Relaxed structures: P-3m1 MgBe2N2(0001) on R-3c Al6Ge5(10-11)

8 cells of MgBe2N2(0001) on 1 of Al6Ge5(10-11), with [1-540] along [1-10-1]; the film is strained by +0.0% and −2.8% in the plane and +0.6% along its normal. The learned potential PET-MAD placed the film on the substrate, for up to three pairs of terminations. DFT then relaxed up to 6 Å on each side of the interface, with the rest of the substrate held and the rest of the film rigid, and the same atoms of each slab alone.

The interface (36 Al, 64 Be, 30 Ge, 32 Mg and 64 N atoms), relaxed in r2SCAN+rVV10:
226
Lattice="7.6489 0 0 -0.8778 7.5983 0 0 0 56" pbc="T T F"
Ge 6.705 1.045 6.86
Al 6.128 3.393 7.235
Ge 3.734 4.057 7.177
Al 4.457 6.586 7.376
Ge -0.394 5.582 8.062
Al 1.026 0.563 8.275
Ge 2.398 2.587 8.868
Al 5.067 4.872 9.246
Al 6.184 1.142 9.429
Ge 3.461 6.913 9.674
Al 0.392 3.788 9.818
Al 1.079 6.358 10.206
Al 3.818 1.624 10.718
Ge 5.846 3.264 11.011
Ge 0.318 0.432 11.138
Al 4.148 5.343 11.641
Ge 1.823 4.623 12.038
Al 1.305 2.208 12.639
Ge 5.86 6.576 12.842
Ge 3.542 0.972 13.169
Al 5.129 3.052 13.38
Al -0.061 5.067 13.811
Al 2.443 6.189 14.033
Al 5.78 0.607 14.463
Ge -0.282 2.686 14.674
Ge 4.171 4.681 15.001
Al 1.955 1.45 15.204
Ge 0.559 6.633 15.805
Al 5.868 5.841 16.406
Ge 2.913 3.269 16.61
Ge 5.261 0.324 16.936
Al 7.145 2.139 17.147
Al 1.217 4.813 17.578
Al 2.043 7.429 17.8
Al 4.641 2.504 18.231
Ge 6.526 4.32 18.442
Ge 1.225 1.374 18.768
Al 5.041 6.4 18.971
Ge 2.701 5.608 19.572
Al 2.183 3.193 20.174
Ge 6.738 7.561 20.377
Ge 4.42 1.957 20.704
Al 6.007 4.037 20.914
Al 0.817 6.053 21.345
Al 3.321 7.174 21.567
Al 6.657 1.592 21.998
Ge 0.596 3.671 22.209
Ge 5.049 5.666 22.535
Al 2.833 2.436 22.738
Ge 2.299 0.027 23.346
Al 6.75 6.791 24.014
Ge 3.73 4.292 24.131
Ge 6.184 1.278 24.485
Al 0.297 3.229 24.604
Al 2.056 5.853 25.15
Al 3.843 0.826 25.336
Al 5.536 3.449 25.687
Ge 2.009 2.353 26.083
Ge -0.211 5.27 26.242
Al 6.032 7.453 26.679
Al 3.256 4.239 27.045
Ge 3.635 6.674 27.148
Ge 0.855 1.395 28.05
Ge 4.947 2.852 28.055
Al 7.195 3.762 28.388
Al 3.495 0.8 28.527
Be 5.437 4.508 30.233
Be 3.415 6.378 30.239
Be 1.965 0.765 30.308
Be 4.981 1.783 30.294
Be 0.1 2.477 30.298
N -0.451 4.204 30.33
Be 0.681 5.529 30.301
Be 2.793 3.575 30.411
Be 6.152 7.38 30.364
N 3.744 0.438 30.471
N 2.27 5.164 30.728
N 5.024 6.109 30.728
N 6.537 1.351 30.831
N 0.11 7.036 30.816
N 1.658 2.328 30.911
N 4.401 3.274 30.905
Mg 5.4 0.087 32.154
Mg 0.5 1.04 32.236
Mg 3.262 1.996 32.192
Mg 5.994 2.9 32.207
Mg 1.155 3.879 32.192
Mg 3.905 4.854 32.185
Mg 6.625 5.808 32.167
Mg 1.738 6.726 32.158
N 2.126 0.703 33.604
N 4.872 1.649 33.602
N -0.018 2.617 33.603
N 2.747 3.566 33.625
N 5.517 4.514 33.593
N 0.611 5.45 33.58
N 3.373 6.415 33.579
N 6.131 7.357 33.612
Be 3.752 0.393 34.071
Be 6.503 1.339 34.08
Be 1.628 2.302 34.077
Be 4.373 3.248 34.071
Be 7.138 4.197 34.071
Be 2.25 5.143 34.068
Be 5.012 6.102 34.071
Be 0.118 7.039 34.071
Be 2.117 0.706 35.386
Be 4.876 1.656 35.386
Be -0.015 2.606 35.386
Be 2.744 3.556 35.386
Be 5.503 4.505 35.386
Be 0.612 5.455 35.386
Be 3.371 6.405 35.386
Be 6.13 7.355 35.386
N 3.75 0.393 35.863
N 6.508 1.343 35.863
N 1.618 2.293 35.863
N 4.377 3.243 35.863
N 7.135 4.193 35.863
N 2.245 5.142 35.863
N 5.004 6.092 35.863
N 0.113 7.042 35.863
Mg 5.378 0.074 37.266
Mg 0.487 1.024 37.266
Mg 3.246 1.974 37.266
Mg 6.005 2.924 37.266
Mg 1.114 3.874 37.266
Mg 3.873 4.823 37.266
Mg 6.632 5.773 37.266
Mg 1.741 6.723 37.266
N 2.116 0.705 38.669
N 4.875 1.654 38.669
N -0.016 2.604 38.669
N 2.743 3.554 38.669
N 5.502 4.504 38.669
N 0.611 5.454 38.669
N 3.37 6.403 38.669
N 6.129 7.353 38.669
Be 3.749 0.391 39.146
Be 6.507 1.341 39.146
Be 1.617 2.291 39.146
Be 4.376 3.241 39.146
Be 7.134 4.19 39.146
Be 2.244 5.14 39.146
Be 5.003 6.09 39.146
Be 0.112 7.04 39.146
Be 2.117 0.706 40.468
Be 4.876 1.656 40.468
Be -0.015 2.606 40.468
Be 2.744 3.556 40.468
Be 5.503 4.505 40.468
Be 0.612 5.455 40.468
Be 3.371 6.405 40.468
Be 6.13 7.355 40.468
N 3.75 0.393 40.945
N 6.508 1.343 40.945
N 1.618 2.293 40.945
N 4.377 3.243 40.945
N 7.135 4.193 40.945
N 2.245 5.142 40.945
N 5.004 6.092 40.945
N 0.113 7.042 40.945
Mg 5.378 0.074 42.348
Mg 0.487 1.024 42.348
Mg 3.246 1.974 42.348
Mg 6.005 2.924 42.348
Mg 1.114 3.874 42.348
Mg 3.873 4.823 42.348
Mg 6.632 5.773 42.348
Mg 1.741 6.723 42.348
N 2.116 0.705 43.751
N 4.875 1.654 43.751
N -0.016 2.604 43.751
N 2.743 3.554 43.751
N 5.502 4.504 43.751
N 0.611 5.454 43.751
N 3.37 6.403 43.751
N 6.129 7.353 43.751
Be 3.749 0.391 44.228
Be 6.507 1.341 44.228
Be 1.617 2.291 44.228
Be 4.376 3.241 44.228
Be 7.134 4.19 44.228
Be 2.244 5.14 44.228
Be 5.003 6.09 44.228
Be 0.112 7.04 44.228
Be 2.114 0.703 45.535
Be 4.872 1.653 45.535
Be -0.018 2.603 45.535
Be 2.741 3.552 45.535
Be 5.499 4.502 45.535
Be 0.609 5.452 45.535
Be 3.368 6.402 45.535
Be 6.126 7.351 45.535
N 3.746 0.389 46.005
N 6.505 1.338 46.005
N 1.615 2.288 46.005
N 4.373 3.238 46.005
N 7.132 4.188 46.005
N 2.242 5.138 46.005
N 5 6.087 46.005
N 0.11 7.037 46.005
Mg 5.366 0.06 47.411
Mg 0.476 1.01 47.411
Mg 3.235 1.959 47.411
Mg 5.993 2.909 47.411
Mg 1.103 3.859 47.411
Mg 3.861 4.809 47.411
Mg 6.62 5.758 47.411
Mg 1.73 6.708 47.411
N 2.091 0.677 48.861
N 4.85 1.627 48.861
N -0.04 2.576 48.861
N 2.718 3.526 48.861
N 5.477 4.476 48.861
N 0.587 5.426 48.861
N 3.345 6.375 48.861
N 6.104 7.325 48.861
Be 3.722 0.361 49.211
Be 6.48 1.311 49.211
Be 1.59 2.261 49.211
Be 4.349 3.211 49.211
Be 7.107 4.161 49.211
Be 2.217 5.11 49.211
Be 4.976 6.06 49.211
Be 0.085 7.01 49.211

The strained slab of P-3m1 MgBe2N2(0001) alone (64 Be, 32 Mg and 64 N atoms), relaxed in r2SCAN+rVV10:
160
Lattice="7.6489 0 0 -0.8778 7.5983 0 0 0 32" pbc="T T F"
Be 2.136 0.764 6.579
Be 4.895 1.715 6.579
Be 0.004 2.664 6.579
Be 2.763 3.614 6.579
Be 5.521 4.564 6.579
Be 0.632 5.513 6.579
Be 3.39 6.463 6.579
Be 6.149 7.413 6.579
N 3.766 0.448 6.929
N 6.524 1.398 6.929
N 1.634 2.347 6.93
N 4.393 3.297 6.93
N 7.151 4.247 6.929
N 2.262 5.197 6.929
N 5.02 6.147 6.929
N 0.129 7.096 6.929
Mg 5.383 0.116 8.383
Mg 0.492 1.066 8.383
Mg 3.251 2.016 8.383
Mg 6.01 2.966 8.383
Mg 1.119 3.915 8.383
Mg 3.878 4.865 8.383
Mg 6.637 5.815 8.383
Mg 1.746 6.765 8.383
N 2.113 0.739 9.793
N 4.871 1.688 9.793
N -0.019 2.638 9.793
N 2.74 3.588 9.793
N 5.498 4.538 9.793
N 0.608 5.488 9.793
N 3.366 6.437 9.793
N 6.125 7.387 9.793
Be 3.745 0.425 10.269
Be 6.504 1.375 10.269
Be 1.614 2.325 10.268
Be 4.372 3.274 10.269
Be 7.131 4.224 10.269
Be 2.24 5.174 10.269
Be 4.999 6.124 10.269
Be 0.109 7.074 10.269
Be 2.109 0.735 11.579
Be 4.868 1.685 11.579
Be -0.022 2.635 11.579
Be 2.736 3.585 11.579
Be 5.495 4.534 11.579
Be 0.605 5.484 11.579
Be 3.363 6.434 11.579
Be 6.122 7.384 11.579
N 3.742 0.422 12.057
N 6.501 1.372 12.057
N 1.61 2.322 12.057
N 4.369 3.272 12.057
N 7.128 4.221 12.057
N 2.237 5.171 12.057
N 4.996 6.121 12.057
N 0.106 7.071 12.057
Mg 5.37 0.103 13.46
Mg 0.48 1.053 13.46
Mg 3.238 2.003 13.46
Mg 5.997 2.953 13.46
Mg 1.107 3.902 13.46
Mg 3.865 4.852 13.46
Mg 6.624 5.802 13.46
Mg 1.734 6.752 13.46
N 2.108 0.733 14.863
N 4.867 1.683 14.863
N -0.023 2.633 14.863
N 2.735 3.583 14.863
N 5.494 4.533 14.863
N 0.604 5.482 14.863
N 3.362 6.432 14.863
N 6.121 7.382 14.863
Be 3.741 0.42 15.34
Be 6.5 1.37 15.34
Be 1.609 2.32 15.34
Be 4.368 3.269 15.34
Be 7.127 4.219 15.34
Be 2.236 5.169 15.34
Be 4.995 6.119 15.34
Be 0.105 7.069 15.34
Be 2.109 0.735 16.661
Be 4.868 1.685 16.661
Be -0.022 2.635 16.661
Be 2.736 3.585 16.661
Be 5.495 4.534 16.661
Be 0.605 5.484 16.661
Be 3.363 6.434 16.661
Be 6.122 7.384 16.661
N 3.742 0.422 17.139
N 6.501 1.372 17.139
N 1.61 2.322 17.139
N 4.369 3.272 17.139
N 7.128 4.221 17.139
N 2.237 5.171 17.139
N 4.996 6.121 17.139
N 0.106 7.071 17.139
Mg 5.37 0.103 18.542
Mg 0.48 1.053 18.542
Mg 3.238 2.003 18.542
Mg 5.997 2.953 18.542
Mg 1.107 3.902 18.542
Mg 3.865 4.852 18.542
Mg 6.624 5.802 18.542
Mg 1.734 6.752 18.542
N 2.108 0.733 19.945
N 4.867 1.683 19.945
N -0.023 2.633 19.945
N 2.735 3.583 19.945
N 5.494 4.533 19.945
N 0.604 5.482 19.945
N 3.362 6.432 19.945
N 6.121 7.382 19.945
Be 3.741 0.42 20.422
Be 6.5 1.37 20.422
Be 1.609 2.32 20.422
Be 4.368 3.269 20.422
Be 7.127 4.219 20.422
Be 2.236 5.169 20.422
Be 4.995 6.119 20.422
Be 0.105 7.069 20.422
Be 2.106 0.732 21.729
Be 4.865 1.682 21.729
Be -0.026 2.631 21.729
Be 2.733 3.581 21.729
Be 5.491 4.531 21.729
Be 0.601 5.481 21.729
Be 3.36 6.431 21.729
Be 6.118 7.38 21.729
N 3.739 0.418 22.198
N 6.497 1.367 22.198
N 1.607 2.317 22.198
N 4.365 3.267 22.198
N 7.124 4.217 22.198
N 2.234 5.166 22.198
N 4.992 6.116 22.198
N 0.102 7.066 22.198
Mg 5.359 0.089 23.604
Mg 0.468 1.038 23.604
Mg 3.227 1.988 23.604
Mg 5.986 2.938 23.604
Mg 1.095 3.888 23.604
Mg 3.854 4.838 23.604
Mg 6.612 5.787 23.604
Mg 1.722 6.737 23.604
N 2.084 0.706 25.054
N 4.842 1.655 25.054
N -0.048 2.605 25.054
N 2.711 3.555 25.054
N 5.469 4.505 25.054
N 0.579 5.455 25.054
N 3.338 6.404 25.054
N 6.096 7.354 25.054
Be 3.714 0.39 25.405
Be 6.473 1.34 25.405
Be 1.582 2.29 25.405
Be 4.341 3.24 25.405
Be 7.1 4.189 25.405
Be 2.209 5.139 25.405
Be 4.968 6.089 25.405
Be 0.078 7.039 25.405
